Relaxed surfaces of CsSb3Si27 (Cmmm)

Miller indices refer to the conventional cell with roughly a = 11.6 Å, b = 63.8 Å, c = 3.9 Å. A slab's termination, or an adsorbate's site, needn't be the most stable one. Unless it was free, the lattice is the bulk crystal's, which may come from another functional.

A (110) slab (4 Cs, 12 Sb and 108 Si atoms), relaxed in r2SCAN:
124
Lattice="3.8905 0 0 0 32.328 0 0 0 38.78" pbc="T T F"
Sb 0 31.783 8.225
Si 0 22.042 8.573
Si 1.945 7.769 9
Si 1.945 17.841 8.951
Si 1.945 23.227 8.982
Si 1.945 30.732 9.328
Si 0 8.999 9.434
Si 0 26.614 9.426
Si 1.945 25.355 9.737
Si 0 16.866 9.781
Si 1.945 12.444 9.922
Si 0 11.189 10.156
Cs 1.945 2.363 10.265
Si 0 20.757 10.515
Si 1.945 19.442 10.701
Si 1.945 6.992 11.212
Si 1.945 29.337 11.185
Si 0 27.998 11.302
Si 0 15.32 11.484
Si 1.945 14.009 11.658
Si 1.945 23.801 11.75
Sb 0 5.451 11.935
Si 0 22.478 12.129
Si 0 10.094 12.319
Si 1.945 8.804 12.661
Si 1.945 18.446 12.841
Si 1.945 30.873 12.947
Sb 0 0.222 13.036
Si 0 17.108 13.082
Si 0 26.79 13.335
Si 1.945 25.441 13.499
Si 1.945 13.065 13.818
Si 0 11.743 14.029
Si 0 21.47 14.271
Si 1.945 20.131 14.502
Si 1.945 7.785 14.741
Sb 0 6.092 14.793
Si 1.945 29.654 14.919
Si 0 28.346 15.097
Si 0 16.094 15.222
Si 1.945 14.762 15.457
Si 1.945 24.445 15.674
Si 0 23.119 15.949
Sb 0 0.624 15.966
Si 0 10.695 16.153
Si 1.945 9.367 16.459
Si 1.945 31.354 16.496
Si 1.945 19.119 16.635
Si 0 17.789 16.867
Cs 1.945 3.732 17.22
Si 0 27.39 17.232
Si 1.945 26.064 17.407
Si 1.945 13.747 17.586
Si 0 12.408 17.791
Si 0 22.106 18.09
Si 1.945 20.77 18.323
Si 1.945 8.325 18.561
Si 1.945 30.453 18.651
Si 0 29.109 18.85
Sb 0 6.73 18.898
Si 0 16.769 18.994
Si 1.945 15.445 19.235
Si 1.945 25.073 19.545
Si 0 23.748 19.786
Sb 0 1.459 19.882
Si 0 11.408 19.93
Si 1.945 10.064 20.129
Si 1.945 32.193 20.219
Si 1.945 19.747 20.457
Si 0 18.411 20.69
Si 0 28.11 20.989
Si 1.945 26.771 21.194
Si 1.945 14.453 21.373
Si 0 13.127 21.548
Cs 1.945 4.457 21.56
Si 0 22.729 21.913
Si 1.945 21.398 22.145
Si 1.945 9.164 22.284
Si 1.945 31.151 22.321
Si 0 29.822 22.627
Sb 0 7.565 22.814
Si 0 17.398 22.831
Si 1.945 16.072 23.106
Si 1.945 25.755 23.323
Si 0 24.423 23.558
Si 0 12.172 23.683
Si 1.945 10.864 23.861
Si 1.945 0.404 24.039
Sb 0 2.098 23.987
Si 1.945 20.386 24.278
Si 0 19.048 24.509
Si 0 28.774 24.751
Si 1.945 27.452 24.962
Si 1.945 15.076 25.281
Si 0 13.727 25.445
Sb 0 7.967 25.744
Si 0 23.409 25.698
Si 1.945 9.644 25.833
Si 1.945 22.071 25.939
Si 1.945 31.713 26.119
Si 0 30.423 26.461
Si 0 18.039 26.651
Sb 0 2.738 26.845
Si 1.945 16.716 27.031
Si 1.945 26.508 27.122
Si 0 25.197 27.296
Si 0 12.519 27.478
Si 1.945 1.197 27.568
Si 1.945 11.18 27.595
Si 1.945 21.075 28.079
Si 0 19.76 28.265
Cs 1.945 5.826 28.515
Si 0 29.328 28.624
Si 1.945 28.074 28.858
Si 1.945 15.162 29.043
Si 0 23.651 28.999
Si 0 31.518 29.346
Si 0 13.903 29.354
Si 1.945 9.785 29.452
Si 1.945 0.42 29.781
Si 1.945 17.29 29.798
Si 1.945 22.676 29.829
Si 0 18.475 30.207
Sb 0 8.735 30.555

A (110) slab (4 Cs, 12 Sb and 108 Si atoms), relaxed in r2SCAN:
124
Lattice="3.8905 0 0 0 32.328 0 0 0 38.78" pbc="T T F"
Sb 0 31.757 8.223
Si 0 22.029 8.541
Si 1.945 17.856 8.948
Si 1.945 7.822 9.013
Si 1.945 23.213 8.951
Si 1.945 30.703 9.329
Si 0 9.051 9.444
Si 0 26.593 9.445
Si 0 16.88 9.772
Si 1.945 25.329 9.756
Si 1.945 12.507 9.871
Si 0 11.243 10.131
Cs 1.945 2.352 10.289
Si 0 20.775 10.506
Si 1.945 19.457 10.697
Si 1.945 6.99 11.201
Si 1.945 29.328 11.203
Si 0 27.988 11.315
Si 0 15.34 11.483
Si 1.945 14.028 11.644
Si 1.945 23.819 11.77
Sb 0 5.447 11.92
Si 0 22.491 12.126
Si 0 10.091 12.277
Si 1.945 8.805 12.644
Si 1.945 18.459 12.837
Si 1.945 30.878 12.958
Sb 0 0.226 13.053
Si 0 17.123 13.08
Si 0 26.796 13.358
Si 1.945 25.45 13.523
Si 1.945 13.064 13.797
Si 0 11.735 14.002
Si 0 21.48 14.27
Si 1.945 20.142 14.5
Si 1.945 7.786 14.724
Sb 0 6.091 14.773
Si 1.945 29.663 14.935
Si 0 28.355 15.117
Si 0 16.097 15.213
Si 1.945 14.762 15.437
Si 1.945 24.448 15.691
Sb 0 0.634 15.996
Si 0 23.122 15.956
Si 0 10.693 16.131
Si 1.945 9.364 16.446
Si 1.945 31.36 16.516
Si 1.945 19.123 16.63
Si 0 17.791 16.86
Cs 1.945 3.758 17.216
Si 0 27.391 17.249
Si 1.945 26.065 17.423
Si 1.945 13.748 17.567
Si 0 12.408 17.77
Si 0 22.107 18.095
Si 1.945 20.771 18.323
Si 1.945 8.327 18.553
Si 1.945 30.447 18.666
Sb 0 6.739 18.928
Si 0 29.106 18.869
Si 0 16.77 18.986
Si 1.945 15.444 19.22
Si 1.945 25.073 19.56
Si 0 23.747 19.794
Sb 0 1.45 19.852
Si 0 11.412 19.911
Si 1.945 10.07 20.114
Si 1.945 32.19 20.227
Si 1.945 19.747 20.457
Si 0 18.41 20.685
Si 0 28.11 21.01
Si 1.945 26.769 21.213
Si 1.945 14.452 21.357
Si 0 13.126 21.531
Cs 1.945 4.432 21.564
Si 0 22.726 21.92
Si 1.945 21.394 22.15
Si 1.945 9.157 22.264
Si 1.945 31.154 22.334
Si 0 29.824 22.649
Sb 0 7.555 22.784
Si 0 17.395 22.824
Si 1.945 16.069 23.089
Si 1.945 25.755 23.343
Si 0 24.42 23.567
Si 0 12.162 23.663
Si 1.945 10.854 23.845
Sb 0 2.098 24.007
Si 1.945 0.404 24.056
Si 1.945 20.376 24.28
Si 0 19.037 24.51
Si 0 28.782 24.778
Si 1.945 27.453 24.983
Si 1.945 15.068 25.257
Si 0 13.721 25.422
Sb 0 7.963 25.727
Si 0 23.394 25.701
Si 1.945 9.64 25.822
Si 1.945 22.058 25.943
Si 1.945 31.713 26.136
Si 0 30.426 26.503
Si 0 18.027 26.654
Sb 0 2.743 26.86
Si 1.945 16.698 27.01
Si 1.945 26.489 27.136
Si 0 25.177 27.297
Si 0 12.529 27.465
Si 1.945 1.199 27.579
Si 1.945 11.189 27.577
Si 1.945 21.06 28.083
Si 0 19.742 28.274
Cs 1.945 5.838 28.491
Si 0 29.274 28.649
Si 1.945 28.01 28.909
Si 1.945 15.188 29.024
Si 0 23.637 29.008
Si 0 13.924 29.335
Si 0 31.466 29.336
Si 1.945 9.814 29.451
Si 1.945 0.368 29.767
Si 1.945 17.304 29.829
Si 1.945 22.661 29.832
Si 0 18.489 30.239
Sb 0 8.76 30.557

A (331) slab (8 Cs, 24 Sb and 216 Si atoms), relaxed in r2SCAN with the first 91 atoms held:
248
Lattice="16.3888 0 0 -4.0384 32.0748 0 0 0 27.1131" pbc="T T F"
Sb 5.306 1.208 11.569
Si 8.077 23.385 11.672
Si -2.856 23.534 11.684
Si 2.621 23.532 11.698
Si 1.232 13.868 11.826
Si 6.692 13.893 11.826
Si 12.151 13.869 11.819
Sb 11.069 1.333 11.892
Si 8.023 4.222 11.942
Si 2.59 4.218 11.972
Si 13.501 4.419 11.983
Si 10.754 26.113 11.968
Si -0.118 26.287 12.045
Si 5.399 26.099 12.076
Si -1.503 16.551 12.168
Si 3.956 16.579 12.168
Si 9.427 16.578 12.176
Si 5.306 6.934 12.307
Si -0.131 7.002 12.342
Si 10.744 7.009 12.29
Si 1.213 19.261 12.501
Si 6.692 19.266 12.518
Si 12.17 19.257 12.533
Si 8.022 9.678 12.644
Si 2.591 9.674 12.676
Si 13.501 9.669 12.659
Si 3.935 21.933 12.835
Si 9.448 21.926 12.887
Si -1.503 22.001 12.87
Si -0.153 12.356 13.009
Si 5.306 12.384 13.009
Si 10.765 12.357 13.001
Si 3.921 2.648 13.132
Si 14.793 2.836 13.101
Si 9.438 2.822 13.209
Si 6.692 24.516 13.194
Si 1.214 24.718 13.205
Si 12.17 24.714 13.235
Sb 9.123 27.602 13.285
Si 13.501 15.042 13.351
Si 2.571 15.067 13.351
Si 8.041 15.066 13.358
Si 1.183 5.403 13.479
Si 6.659 5.401 13.493
Si 12.115 5.551 13.505
Sb -1.503 27.727 13.608
Si 10.78 17.748 13.71
Si -0.168 17.75 13.689
Si 5.306 17.754 13.7
Cs 11.908 30.362 13.695
Si 3.921 8.108 13.835
Si 9.369 8.163 13.827
Si 14.862 8.159 13.857
Sb 4.26 27.525 13.888
Sb 13.162 1.062 13.998
Si 2.56 20.427 14.029
Si 8.053 20.423 14.059
Si 13.501 20.479 14.051
Si 1.2 10.836 14.197
Si 6.641 10.839 14.175
Si 12.115 10.832 14.186
Cs 1.475 30.299 14.191
Sb 2.536 0.859 14.278
Si 5.306 23.036 14.38
Si -0.15 23.183 14.406
Si 10.762 23.185 14.393
Si -1.539 13.52 14.535
Si 3.921 13.544 14.535
Si 9.38 13.52 14.528
Sb 8.298 0.984 14.601
Si -0.181 3.869 14.681
Si 5.252 3.873 14.651
Si 10.73 4.07 14.692
Si 7.984 25.764 14.676
Si 2.629 25.75 14.785
Si -2.888 25.938 14.754
Si 1.185 16.23 14.877
Si 6.656 16.229 14.885
Si 12.115 16.203 14.877
Si 2.536 6.585 15.016
Si 7.973 6.66 14.999
Si 13.487 6.653 15.05
Si -1.558 18.913 15.21
Si 3.921 18.917 15.227
Si 9.4 18.908 15.242
Si -0.18 9.325 15.385
Si 5.251 9.329 15.353
Si 10.73 9.32 15.368
Si 1.164 21.584 15.544
Si 6.678 21.577 15.595
Si 12.115 21.653 15.579
Cs 2.31 31.496 7.706
Sb 10.075 26.261 7.844
Si 3.522 9.323 8.547
Si 8.985 9.357 8.525
Si 14.459 9.369 8.507
Si 13.306 20.508 8.504
Sb 4.839 28.436 8.5
Cs 7.787 31.147 8.636
Si 2.262 20.495 8.701
Si 5.899 24.23 8.806
Si 3.548 14.818 8.949
Si 9.012 14.82 8.942
Si 6.239 18.591 8.947
Si 5.099 4.323 9.014
Si -0.264 4.472 8.98
Si 14.482 14.813 8.984
Si 11.896 18.617 8.991
Si 0.808 18.671 9.028
Sb 14.43 2.289 9.072
Si 7.724 20.377 9.056
Sb 3.55 2.105 9.246
Sb 8.838 2.096 9.178
Si -0.679 22.955 9.215
Si 11.33 24.097 9.245
Si 10.457 4.092 9.323
Si 1.952 10.926 9.29
Si 7.398 10.937 9.285
Si 12.869 10.943 9.269
Si 7.854 25.757 9.318
Si 1.647 16.52 9.518
Si 7.123 16.478 9.536
Si 12.597 16.452 9.536
Si 3.287 27.017 9.738
Si 9.719 19.414 9.833
Si -1.352 19.495 9.794
Si 4.142 19.49 9.785
Si 13.026 25.542 9.834
Si 2.884 7.589 9.909
Si 8.326 7.618 9.863
Si 13.841 7.653 9.885
Si -0.134 10.033 9.932
Si 5.325 10.021 9.938
Si 10.788 10.05 9.922
Sb 11.598 27.672 9.927
Si 12.361 22.075 10.065
Si 1.369 22.242 10.099
Si 6.731 22.302 10.07
Si 2.708 12.924 10.234
Si 8.153 12.943 10.221
Si 13.628 12.921 10.238
Si 1.321 3.162 10.344
Si 6.712 3.128 10.355
Si 12.326 3.14 10.448
Si 4.18 24.959 10.446
Cs -1.748 30.498 10.392
Si -1.242 24.878 10.498
Si -0.176 15.397 10.591
Si 5.261 15.401 10.583
Si 10.724 15.392 10.587
Si 9.505 24.769 10.617
Si 4.022 5.66 10.731
Si 15.003 5.758 10.723
Si 9.443 5.716 10.751
Sb 1.287 28.082 10.797
Sb 7.084 27.727 10.851
Si 2.653 18.116 11.001
Si 8.087 18.115 10.991
Si 13.59 18.096 11.024
Si 12.077 8.487 11.134
Si 1.167 8.491 11.171
Si 6.602 8.455 11.158
Sb 16.046 1.379 11.308
Si -0.153 20.835 11.327
Si 5.342 20.823 11.314
Si 14.9 11.246 11.45
Si 9.41 11.258 11.433
Si 10.838 20.811 11.356
Si 3.98 11.248 11.454
Cs 4.421 30.595 11.562
Si 8.014 11.937 15.725
Si 13.505 11.931 15.726
Si 2.561 11.969 15.728
Si 11.922 2.425 15.816
Si 3.863 24.126 15.844
Si 1.09 2.315 15.891
Si 6.523 2.358 15.914
Si 9.268 24.325 15.94
Si -0.123 14.699 16.016
Si 5.356 14.677 16.042
Si 10.844 14.68 16.026
Si -1.607 24.302 15.955
Sb 6.234 27.131 16.091
Si 3.818 5.02 16.167
Si 14.783 5.007 16.215
Si 9.211 5.104 16.194
Si 13.505 17.408 16.41
Si 2.519 17.374 16.451
Si 7.925 17.379 16.519
Sb 12.108 27.224 16.515
Si 1.274 7.838 16.576
Si 6.702 7.869 16.581
Si 12.174 7.856 16.616
Sb 1.422 27.197 16.631
Si -0.057 19.856 16.789
Si 5.4 19.881 16.798
Si 10.85 20.022 16.782
Cs 8.753 30.061 16.78
Sb 4.557 0.975 16.931
Si 9.323 10.341 16.943
Si 3.853 10.389 16.945
Sb 10.083 1.02 16.979
Si 14.853 10.428 16.986
Si 2.495 22.724 17.135
Sb 15.769 0.881 17.197
Si 13.434 22.73 17.166
Si 7.899 22.816 17.158
Si 0.212 25.033 17.224
Si 11.053 25.041 17.199
Si 6.737 13.174 17.277
Si 12.263 13.24 17.26
Si 1.284 13.259 17.253
Si 9.107 15.499 17.3
Si 2.21 3.755 17.367
Si 7.62 3.809 17.42
Si 12.961 3.848 17.362
Si -1.121 16.25 17.513
Si 4.304 16.208 17.522
Si 5.029 25.253 17.469
Si 4.778 6.847 17.6
Si -0.69 6.883 17.579
Si 10.218 6.878 17.642
Si -2.117 20.562 17.576
Si 4.598 21.857 17.767
Si 9.995 21.926 17.77
Si 10.17 12.33 17.897
Cs -1.557 29.723 17.925
Si 0.776 17.963 18.042
Si 12.604 18.962 17.987
Si 5.478 4.704 18.131
Si 4.776 12.229 18.146
Si 3.394 14.078 18.084
Si 14.402 14.096 18.069
Si 6.176 17.96 18.109
Si 14.989 3.04 18.211
Si 10.821 4.715 18.204
Si 0.147 4.791 18.16
Si 2.983 8.477 18.163
Si 8.398 8.492 18.219
Si 13.927 8.519 18.172
Si -0.604 12.248 18.282
Si 6.097 23.449 18.612
Si 11.647 23.378 18.633
Si 4.015 2.857 18.667
Si 8.533 13.809 18.725
Si 9.378 2.875 18.792
Si 1.482 24.042 18.847
Sb 3.054 26.236 18.86

A (311) slab (8 Cs, 24 Sb and 216 Si atoms), relaxed in r2SCAN with the first 100 atoms held:
248
Lattice="16.3888 0 0 -6.8091 31.8414 0 0 0 27.0237" pbc="T T F"
Si 1.232 14.79 11.439
Si 6.692 14.815 11.437
Si 12.151 14.791 11.432
Si 3.956 17.52 11.549
Si -1.503 17.493 11.552
Si 9.427 17.52 11.557
Si -4.218 20.22 11.685
Si 1.213 20.221 11.653
Si 6.692 20.227 11.669
Sb 9.123 28.598 11.724
Si 3.935 22.911 11.758
Si 9.448 22.909 11.81
Si -1.503 22.983 11.787
Si 6.692 25.516 11.896
Si -4.219 25.716 11.92
Si 1.214 25.717 11.889
Cs -4.481 31.384 11.898
Sb -0.456 2.332 11.964
Sb -1.503 28.75 12.035
Sb 5.306 2.154 12.26
Sb 4.26 28.572 12.332
Si 2.59 5.187 12.406
Si 8.023 5.188 12.375
Si 13.501 5.388 12.399
Cs 1.475 31.362 12.397
Si 5.306 7.922 12.508
Si -0.131 7.993 12.537
Si 10.744 7.995 12.485
Sb 11.069 2.306 12.571
Si 2.591 10.683 12.642
Si 8.022 10.685 12.61
Si 13.501 10.677 12.626
Si -0.153 13.384 12.746
Si 5.306 13.412 12.743
Si 10.765 13.385 12.738
Si -2.888 16.09 12.858
Si 2.571 16.114 12.856
Si 8.041 16.114 12.863
Si -0.168 18.817 12.964
Si 5.306 18.822 12.976
Si 10.78 18.816 12.986
Si 2.56 21.513 13.076
Si 8.053 21.511 13.106
Si -2.888 21.566 13.093
Si 5.306 24.142 13.204
Si -0.15 24.291 13.217
Si 10.762 24.292 13.203
Si 7.984 26.885 13.267
Si -2.888 27.065 13.329
Si 2.629 26.88 13.376
Si 14.793 3.907 13.647
Si 3.921 3.722 13.694
Si 9.438 3.902 13.757
Si 1.183 6.496 13.806
Si 6.659 6.496 13.82
Si 12.115 6.645 13.82
Si 3.921 9.221 13.93
Si -1.527 9.275 13.948
Si 9.369 9.276 13.918
Si 6.641 11.971 14.037
Si 12.115 11.966 14.048
Si 1.2 11.97 14.059
Si -1.539 14.673 14.168
Si 3.921 14.697 14.165
Si 9.38 14.673 14.161
Si 1.185 17.403 14.277
Si 6.656 17.402 14.286
Si 12.115 17.376 14.28
Si -1.558 20.104 14.381
Si 3.921 20.11 14.398
Si 9.4 20.103 14.413
Si 1.164 22.794 14.487
Si 6.678 22.792 14.539
Si -4.273 22.865 14.516
Sb 6.353 28.481 14.453
Si 3.921 25.399 14.625
Si -1.557 25.6 14.618
Si 9.399 25.599 14.649
Cs 9.138 31.266 14.627
Sb 13.162 2.215 14.692
Sb -4.273 28.633 14.764
Sb 2.536 2.037 14.989
Si -0.181 5.07 15.134
Si 5.252 5.071 15.104
Si 10.73 5.271 15.128
Sb 1.489 28.455 15.06
Cs -1.296 31.245 15.126
Si 2.536 7.805 15.236
Si 7.973 7.878 15.214
Sb 8.298 2.189 15.299
Si 13.487 7.876 15.265
Si 5.251 10.567 15.339
Si -0.18 10.566 15.371
Si 10.73 10.56 15.355
Si 2.536 13.294 15.472
Si 7.994 13.268 15.467
Si 13.466 13.267 15.475
Si -0.199 15.997 15.585
Si 5.27 15.997 15.592
Si 10.73 15.973 15.587
Cs -1.396 31.466 8.13
Si 14.556 4.608 8.217
Si 1.695 6.446 8.204
Si 7.198 6.427 8.248
Si 7.162 11.769 8.513
Si 11.706 12.76 8.61
Si 3.496 15.375 8.638
Si -0.735 8.787 8.707
Si 8.75 4.744 8.78
Si 3.387 4.887 8.85
Si -0.945 14.299 8.819
Si 11.738 18.089 8.782
Si 4.416 19.908 8.805
Si 8.985 20.791 8.93
Si 12.972 6.147 8.996
Si 3.438 10.019 8.96
Si 9.384 26.013 8.967
Si 8.751 10.177 9.131
Si 1.824 11.613 9.097
Si -1.15 25.524 9.076
Si 10.101 14.294 9.307
Sb 7.63 28.095 9.32
Cs 4.97 31.157 9.334
Sb 8.155 2.395 9.365
Si 1.909 16.915 9.437
Si 6.012 18.281 9.449
Si -3.771 22.591 9.424
Sb 1.898 28.373 9.382
Si -0.03 5.474 9.52
Si 5.502 5.466 9.603
Si -2.198 20.959 9.598
Si 7.402 22.396 9.624
Sb 3.015 2.529 9.702
Sb 13.958 2.541 9.743
Si 10.856 5.365 9.67
Si 13.628 8.223 9.737
Si 0.469 23.9 9.674
Si 3.497 26.48 9.709
Sb -3.41 28.569 9.688
Si 2.579 8.001 9.755
Si 8.041 8.035 9.777
Si -0.19 10.742 9.856
Si 5.424 10.85 9.861
Si 10.814 10.965 9.861
Si 8.036 13.419 9.995
Si -2.892 13.594 9.955
Si 2.666 13.596 9.996
Si -0.217 16.134 10.087
Si 5.228 16.182 10.081
Si 10.906 16.326 10.117
Si -2.936 18.824 10.197
Si 2.688 18.98 10.194
Si 8.091 19.012 10.217
Si 5.309 21.557 10.301
Si -0.127 21.722 10.34
Si 10.722 21.57 10.358
Si 8.233 24.441 10.445
Si 2.615 24.447 10.469
Si -2.764 24.452 10.47
Si -5.426 27.143 10.523
Si -0.068 27.067 10.525
Si 5.577 27.083 10.603
Si 6.674 3.883 10.896
Si 1.209 3.976 10.891
Si 12.219 3.966 11.024
Si -1.389 6.704 11.064
Si 3.997 6.656 11.074
Si 9.445 6.674 11.103
Si 12.123 9.423 11.139
Si 1.243 9.34 11.206
Si 6.624 9.324 11.2
Si -1.534 12.105 11.272
Si 4.008 12.126 11.3
Si 9.395 12.095 11.384
Si 8.026 18.692 15.64
Si -2.976 18.661 15.724
Si 2.566 18.682 15.751
Si -0.21 21.447 15.818
Si 10.797 21.463 15.824
Si 5.299 21.364 15.885
Si -2.964 24.131 15.95
Si 7.977 24.113 15.921
Si 2.422 24.084 15.96
Si 5.203 26.821 16
Si -0.176 26.812 16.133
Si -5.642 26.904 16.128
Si 11.844 3.705 16.421
Si 6.459 3.644 16.501
Si 1.101 3.72 16.499
Si 3.796 6.335 16.553
Si 9.189 6.346 16.579
Si 14.806 6.34 16.555
Si 1.159 9.065 16.684
Si 6.7 9.218 16.665
Si 12.112 9.231 16.722
Si -1.655 11.807 16.829
Si 9.331 11.775 16.807
Si 3.969 11.964 16.827
Si 6.515 14.461 16.907
Si 12.194 14.605 16.943
Si 1.25 14.653 16.936
Si -1.633 17.191 17.028
Si 9.385 17.368 17.029
Si 3.924 17.193 17.069
Si 6.607 19.822 17.163
Si 11.997 19.937 17.163
Si 1.223 20.045 17.168
Si 9.381 22.752 17.246
Sb 4.443 2.218 17.336
Si 13.925 4.307 17.315
Si 0.564 6.887 17.35
Si 3.793 22.565 17.287
Si -1.546 22.786 17.269
Sb 3.463 28.246 17.281
Sb -1.983 28.259 17.321
Si 10.02 8.391 17.4
Si 3.231 9.828 17.426
Si -4.469 25.321 17.421
Si 6.566 25.422 17.354
Si 1.063 25.313 17.504
Sb 15.524 2.414 17.642
Si 4.803 8.196 17.6
Si 11.41 12.506 17.575
Si -0.876 13.872 17.587
Sb 9.792 2.692 17.704
Si 7.321 16.493 17.717
Sb 9.267 28.393 17.659
Cs 5.642 31.471 17.69
Si 2.182 5.263 17.948
Si -0.791 19.174 17.927
Si 8.67 20.61 17.893
Si 4.45 24.641 18.028
Si 8.038 4.774 18.057
Si 8.436 9.996 18.093
Si -2.405 20.768 18.064
Si 13.006 10.879 18.219
Si 5.684 12.699 18.242
Si 1.978 16.488 18.205
Si -2.355 25.9 18.174
Si 8.671 26.043 18.244
Si 1.768 22 18.317
Si -2.464 15.412 18.386
Si 5.716 18.027 18.414
Si 10.259 19.018 18.511
Si -0.662 24.341 18.819
Si 10.224 24.36 18.775
Si 2.865 26.179 18.806
Cs -4.38 31.163 18.894
